Relaxed point defects in TiEr2Ta2Si4 (Pnma)

Each is one defect in a periodic cell, named by the atoms that it adds and removes. Nearby atoms may have rearranged, and its site needn't be the most stable one. Unless it was free, the lattice is the bulk crystal's, which may come from another functional.

One Er vacancy (Er15Si32Ta16Ti8), relaxed in r2SCAN:
71
Lattice="-6.8028 0 6.9877 0 0 13.9753 0 13.2723 27.9506" pbc="T T T"
Er -0.029 1.276 4.699
Si -5.746 0.555 7.198
Ta -1.151 1.659 8.21
Ta -4.504 1.659 9.231
Si -2.206 0.556 10.29
Ti -2.285 3.296 10.401
Er -0.039 5.375 11.671
Er -3.417 1.28 12.785
Si -1.364 3.267 13.101
Ti -5.702 3.313 14.061
Si -5.704 0.544 14.237
Si -3.131 3.326 14.834
Ta -1.112 1.672 15.237
Ta -1.109 4.969 15.222
Ta -4.53 4.969 16.24
Ta -4.505 1.659 16.257
Si -6.554 3.263 16.629
Si -2.275 0.517 17.222
Si -2.303 6.1 17.221
Ti -2.311 3.316 17.386
Si -4.856 3.3 18.324
Er -0.033 5.352 18.662
Er -3.461 1.268 19.748
Er -3.452 5.346 19.758
Si -1.406 3.316 20.099
Si -1.106 7.163 20.717
Ti -5.714 3.313 21.054
Si -5.703 6.115 21.215
Si -3.141 3.327 21.819
Ta -1.1 4.962 22.217
Er -3.371 7.921 22.155
Ta -4.517 4.979 23.209
Si -6.526 3.316 23.603
Si -2.003 9.96 23.592
Si -2.306 6.105 24.198
Si -4.505 7.175 24.709
Si -4.788 3.313 25.312
Si -0.278 9.964 25.321
Ta -2.286 8.297 25.697
Ta -5.697 8.297 26.713
Er -3.421 5.341 26.754
Si -3.675 9.944 27.093
Si -1.108 7.173 27.706
Ti -1.107 9.955 27.873
Si -5.697 6.094 28.197
Si -5.413 9.972 28.818
Er -3.373 7.917 29.146
Er -3.341 11.995 29.12
Er -6.77 7.918 30.246
Si -2.002 9.951 30.583
Ti -4.506 9.954 31.516
Si -4.506 7.176 31.689
Si -4.421 12.687 31.674
Si -0.259 9.95 32.306
Ta -2.293 8.3 32.694
Ta -2.262 11.599 32.691
Ta -5.696 8.308 33.691
Ta -5.693 11.639 33.676
Si -3.675 9.967 34.073
Si -1.092 12.725 34.698
Ti -1.103 9.956 34.863
Si -5.415 9.97 35.785
Er -3.365 12.014 36.137
Er -6.768 7.919 37.237
Er -6.771 12 37.232
Ti -4.501 9.957 38.511
Si -4.493 12.75 38.675
Ta -2.314 11.597 39.68
Ta -5.685 11.614 40.68
Si -1.095 12.79 41.614
Er -6.763 12.054 44.284

One Ti vacancy (Er16Si32Ta16Ti7), relaxed in r2SCAN:
71
Lattice="-6.8028 0 6.9877 0 0 13.9753 0 13.2723 27.9506" pbc="T T T"
Er -0.021 1.28 4.695
Si -5.69 0.441 7.278
Ta -1.082 1.663 8.227
Ta -4.526 1.681 9.22
Si -2.302 0.553 10.226
Ti -2.261 3.318 10.429
Er -0.016 1.292 11.687
Er -0.016 5.344 11.687
Er -3.422 1.281 12.78
Si -1.397 3.318 13.156
Ti -5.699 3.318 14.046
Si -5.689 0.528 14.214
Si -3.129 3.318 14.832
Ta -1.054 1.686 15.215
Ta -1.054 4.95 15.215
Ta -4.498 1.655 16.205
Ta -4.498 4.982 16.205
Si -6.519 3.318 16.6
Si -2.288 0.55 17.221
Si -2.288 6.086 17.221
Ti -2.281 3.318 17.378
Si -4.763 3.318 18.236
Er -0.021 5.356 18.67
Er -3.456 1.3 19.772
Er -3.456 5.337 19.772
Si -1.406 3.318 20.105
Si -1.105 7.165 20.709
Si -5.69 6.196 21.253
Si -3.092 3.318 21.864
Ta -1.082 4.974 22.203
Er -3.367 7.917 22.157
Ta -4.526 4.955 23.195
Si -6.513 3.318 23.616
Si -2.009 9.954 23.6
Si -2.302 6.083 24.202
Si -4.504 7.167 24.702
Si -4.777 3.318 25.329
Si -0.276 9.954 25.314
Ta -2.287 8.293 25.703
Ta -5.694 8.296 26.701
Er -3.422 5.356 26.755
Si -3.676 9.954 27.079
Si -1.098 7.176 27.707
Ti -1.112 9.954 27.871
Si -5.689 6.108 28.19
Si -5.413 9.954 28.8
Er -3.361 7.916 29.141
Er -3.361 11.992 29.141
Er -6.766 7.916 30.246
Si -2.024 9.954 30.592
Ti -4.508 9.954 31.526
Si -4.499 7.174 31.69
Si -4.499 12.734 31.69
Si -0.277 9.954 32.311
Ta -2.297 8.296 32.689
Ta -2.297 11.612 32.689
Ta -5.697 8.302 33.688
Ta -5.697 11.607 33.688
Si -3.676 9.954 34.077
Si -1.105 12.743 34.684
Ti -1.108 9.954 34.856
Si -5.418 9.954 35.796
Er -3.367 11.991 36.132
Er -6.784 7.94 37.25
Er -6.784 11.968 37.25
Ti -4.512 9.954 38.5
Si -4.504 12.742 38.677
Ta -2.287 11.615 39.678
Ta -5.694 11.612 40.676
Si -1.098 12.733 41.683
Er -6.766 11.993 44.221

One Ta vacancy (Er16Si32Ta15Ti8), relaxed in r2SCAN:
71
Lattice="-6.8028 0 6.9877 0 0 13.9753 0 13.2723 27.9506" pbc="T T T"
Er -0.036 1.275 4.691
Si -5.7 0.538 7.242
Ta -1.108 1.666 8.231
Ta -4.512 1.659 9.247
Si -2.298 0.541 10.237
Ti -2.299 3.32 10.403
Er -0.03 1.279 11.679
Er -0.031 5.353 11.67
Er -3.43 1.275 12.786
Si -1.389 3.312 13.122
Ti -5.703 3.308 14.05
Si -5.698 0.53 14.224
Si -3.13 3.323 14.842
Ta -1.109 1.663 15.225
Ta -1.105 4.971 15.221
Ta -4.505 1.661 16.224
Ta -4.536 4.99 16.199
Si -6.53 3.315 16.608
Si -2.298 0.533 17.222
Si -2.305 6.106 17.208
Ti -2.295 3.313 17.389
Si -4.791 3.322 18.324
Er -0.039 5.356 18.668
Er -3.431 1.282 19.769
Er -3.432 5.348 19.773
Si -1.393 3.313 20.099
Si -1.106 7.175 20.689
Ti -5.701 3.323 21.048
Si -5.697 6.097 21.217
Si -3.136 3.324 21.839
Ta -1.106 4.969 22.205
Er -3.352 7.916 22.153
Ta -4.54 4.989 23.249
Si -6.539 3.315 23.609
Si -2.002 9.977 23.598
Si -2.306 6.094 24.196
Si -4.439 7.225 24.743
Si -4.795 3.306 25.32
Si -0.254 9.969 25.312
Ta -2.245 8.309 25.67
Er -3.425 5.339 26.745
Si -3.693 9.925 27.05
Si -1.114 7.163 27.694
Ti -1.111 9.953 27.88
Si -5.726 6.053 28.159
Si -5.42 9.957 28.818
Er -3.37 11.984 29.14
Er -3.378 7.927 29.154
Er -6.777 7.904 30.265
Si -1.993 9.954 30.599
Ti -4.502 9.947 31.515
Si -4.518 7.155 31.703
Si -4.485 12.734 31.701
Si -0.224 9.832 32.365
Ta -2.341 8.292 32.691
Ta -2.281 11.596 32.689
Ta -5.695 8.301 33.698
Ta -5.695 11.614 33.694
Si -3.677 9.964 34.078
Si -1.1 12.736 34.687
Ti -1.115 9.949 34.835
Si -5.411 9.963 35.795
Er -3.37 12.005 36.13
Er -6.763 7.907 37.202
Er -6.771 11.982 37.257
Ti -4.495 9.941 38.522
Si -4.5 12.73 38.686
Ta -2.282 11.614 39.685
Ta -5.698 11.572 40.688
Si -1.095 12.734 41.693
Er -6.76 12.012 44.23

One Si vacancy (Er16Si31Ta16Ti8, net moment 2.2 μB), relaxed in r2SCAN:
71
Lattice="-6.8028 0 6.9877 0 0 13.9753 0 13.2723 27.9506" pbc="T T T"
Si -5.705 0.538 7.238
Ta -1.106 1.664 8.247
Ta -4.502 1.704 9.171
Si -2.331 0.57 10.248
Ti -2.312 3.318 10.38
Er -6.785 1.316 11.67
Er -0.04 1.276 11.68
Er -0.04 5.36 11.68
Er -3.42 1.258 12.82
Si -1.423 3.318 13.117
Ti -5.7 3.318 14.143
Si -5.698 0.54 14.239
Si -3.137 3.318 14.828
Ta -1.116 1.668 15.216
Ta -1.116 4.968 15.216
Ta -4.499 1.665 16.245
Ta -4.499 4.972 16.245
Si -6.536 3.318 16.639
Si -2.274 0.541 17.231
Si -2.274 6.095 17.231
Ti -2.275 3.318 17.399
Si -4.786 3.318 18.341
Er -3.417 1.276 19.77
Er -3.417 5.36 19.77
Si -1.352 3.318 20.097
Si -1.098 7.162 20.71
Ti -5.697 3.318 20.998
Si -5.705 6.099 21.213
Si -3.091 3.318 21.808
Ta -1.106 4.973 22.223
Er -3.368 7.904 22.163
Ta -4.502 4.932 23.147
Si -6.494 3.318 23.577
Si -2.021 9.954 23.598
Si -2.331 6.066 24.223
Si -4.515 7.125 24.704
Si -0.288 9.954 25.325
Er -6.785 5.32 25.645
Ta -2.311 8.294 25.697
Ta -5.686 8.288 26.702
Er -3.42 5.378 26.796
Si -3.676 9.954 27.091
Si -1.114 7.176 27.701
Ti -1.108 9.954 27.878
Si -5.698 6.096 28.214
Si -5.418 9.954 28.809
Er -3.37 7.922 29.157
Er -3.37 11.987 29.157
Er -6.775 7.914 30.255
Si -2.016 9.954 30.593
Ti -4.514 9.954 31.529
Si -4.506 7.173 31.702
Si -4.506 12.735 31.702
Si -0.271 9.954 32.313
Ta -2.291 8.299 32.696
Ta -2.291 11.609 32.696
Ta -5.699 8.302 33.696
Ta -5.699 11.606 33.696
Si -3.676 9.954 34.081
Si -1.098 12.747 34.685
Ti -1.106 9.954 34.859
Si -5.413 9.954 35.801
Er -3.368 12.004 36.139
Er -6.776 7.918 37.239
Er -6.776 11.991 37.239
Ti -4.515 9.954 38.516
Si -4.515 12.784 38.679
Ta -2.311 11.614 39.672
Ta -5.686 11.62 40.678
Si -1.114 12.733 41.677
Er -6.775 11.995 44.231
